Relaxed structures: F-43m TiNiSn(100) on Ima2 Sr2In2O5(100)

2 cells of TiNiSn(100) on 1 of Sr2In2O5(100), with [001] along [001]; the film is strained by +2.8% and −1.2% in the plane and −0.3% along its normal. The learned potential PET-MAD placed the film on the substrate, for up to three pairs of terminations. DFT then relaxed up to 6 Å on each side of the interface, with the rest of the substrate held and the rest of the film rigid, and the same atoms of each slab alone.

The interface (12 In, 16 Ni, 30 O, 16 Sn, 12 Sr and 16 Ti atoms), relaxed in r2SCAN+rVV10:
102
Lattice="5.8194 0 0 0 6.0588 0 0 0 61.44" pbc="T T F"
O 2.901 3.75 6.959
In 2.843 5.621 7.294
O 2.644 0.558 8.978
O 5.486 2.569 9.17
Sr 3.045 2.961 9.353
Sr 0.003 0.275 9.65
O 1.442 4.578 10.98
O 4.338 4.659 10.992
In 5.775 3.071 11.181
In 2.863 0.038 11.325
O 1.397 1.531 11.53
O 4.327 1.492 11.611
Sr 2.935 3.174 12.946
Sr 0.026 5.915 12.946
O 5.522 3.508 13.44
O 2.612 5.58 13.44
In 3.099 0.377 15.211
O 5.189 0.711 15.211
O 2.279 2.318 15.211
In 0.189 2.652 15.211
O 5.522 3.508 16.983
O 2.612 5.58 16.983
Sr 2.935 3.174 17.477
Sr 0.026 5.915 17.477
O 4.338 1.479 18.907
O 1.429 1.55 18.907
In 2.86 0 19.175
In 5.77 3.029 19.175
O 1.429 4.509 19.442
O 4.338 4.579 19.442
Sr 0.026 0.144 20.872
Sr 2.935 2.885 20.872
O 2.612 0.479 21.366
O 5.522 2.551 21.366
In 0.189 3.407 23.138
O 2.279 3.741 23.138
O 5.189 5.347 23.138
In 3.099 5.682 23.138
O 2.612 0.479 24.909
O 5.522 2.551 24.909
Sr 0.06 0.15 25.379
Sr 3.014 2.888 25.363
O 1.564 4.323 26.743
O 4.493 4.737 26.817
In 2.805 6.025 27.032
In 5.759 3.055 27.117
O 4.149 1.671 27.387
O 1.221 1.351 27.482
Sr 2.689 3.033 28.898
Sr 5.444 6.045 28.892
O 3.031 5.446 29.093
O 0.201 3.624 29.402
O 3.938 1.589 30.822
In 2.427 6.042 30.873
Ni 5.782 3.403 31.183
Ti 4.174 1.777 32.577
Sn 1.127 1.691 32.752
Ti 1.098 4.611 32.798
Sn 4.072 4.644 32.768
Ni 5.537 0.123 34.201
Ni 2.606 3.141 34.23
Ti 1.162 1.617 35.685
Sn 4.072 1.624 35.661
Sn 1.157 4.657 35.697
Ti 4.069 4.654 35.688
Ni 2.616 0.109 37.148
Ni 5.526 3.138 37.148
Sn 1.161 1.624 38.616
Ti 4.071 1.624 38.616
Ti 1.161 4.653 38.616
Sn 4.071 4.653 38.616
Ni 5.526 0.109 40.084
Ni 2.616 3.138 40.084
Ti 1.161 1.624 41.553
Sn 4.071 1.624 41.553
Sn 1.161 4.653 41.553
Ti 4.071 4.653 41.553
Ni 2.616 0.109 43.021
Ni 5.526 3.138 43.021
Sn 1.161 1.624 44.49
Ti 4.071 1.624 44.49
Ti 1.161 4.653 44.49
Sn 4.071 4.653 44.49
Ni 5.526 0.109 45.958
Ni 2.616 3.138 45.958
Ti 1.161 1.624 47.426
Sn 4.071 1.624 47.426
Sn 1.161 4.653 47.426
Ti 4.071 4.653 47.426
Ni 2.616 0.109 48.895
Ni 5.526 3.138 48.895
Sn 1.164 1.624 50.328
Sn 4.068 4.652 50.328
Ti 4.072 1.624 50.386
Ti 1.16 4.651 50.384
Ni 5.526 0.107 51.821
Ni 2.617 3.136 51.833
Ti 1.247 1.534 53.163
Ti 3.985 4.737 53.163
Sn 4.195 1.742 53.416
Sn 1.036 4.529 53.413
Ni 2.614 0.107 54.481

The strained slab of F-43m TiNiSn(100) alone (16 Ni, 16 Sn and 16 Ti atoms), relaxed in r2SCAN+rVV10:
48
Lattice="5.8194 0 0 0 6.0588 0 0 0 36" pbc="T T F"
Ni 5.543 3.157 6.526
Sn 1.303 1.526 7.622
Sn 3.964 4.787 7.623
Ti 4.171 1.731 7.832
Ti 1.097 4.583 7.832
Ni 5.544 0.127 9.209
Ni 2.634 3.156 9.228
Ti 1.171 1.65 10.641
Ti 4.097 4.661 10.641
Sn 4.086 1.634 10.69
Sn 1.183 4.677 10.69
Ni 2.635 0.125 12.127
Ni 5.545 3.155 12.127
Sn 1.18 1.64 13.595
Ti 4.09 1.64 13.595
Ti 1.18 4.669 13.595
Sn 4.09 4.669 13.595
Ni 5.545 0.125 15.063
Ni 2.635 3.155 15.063
Ti 1.18 1.64 16.532
Sn 4.09 1.64 16.532
Sn 1.18 4.669 16.532
Ti 4.09 4.669 16.532
Ni 2.635 0.125 18
Ni 5.545 3.155 18
Sn 1.18 1.64 19.469
Ti 4.09 1.64 19.469
Ti 1.18 4.669 19.469
Sn 4.09 4.669 19.469
Ni 5.545 0.125 20.937
Ni 2.635 3.155 20.937
Ti 1.18 1.64 22.405
Sn 4.09 1.64 22.405
Sn 1.18 4.669 22.405
Ti 4.09 4.669 22.405
Ni 2.635 0.125 23.874
Ni 5.545 3.155 23.874
Sn 1.183 1.64 25.307
Sn 4.086 4.669 25.307
Ti 4.091 1.64 25.365
Ti 1.179 4.667 25.363
Ni 5.545 0.123 26.8
Ni 2.636 3.153 26.812
Ti 1.266 1.55 28.142
Ti 4.004 4.753 28.142
Sn 4.213 1.758 28.395
Sn 1.055 4.545 28.392
Ni 2.633 0.123 29.46
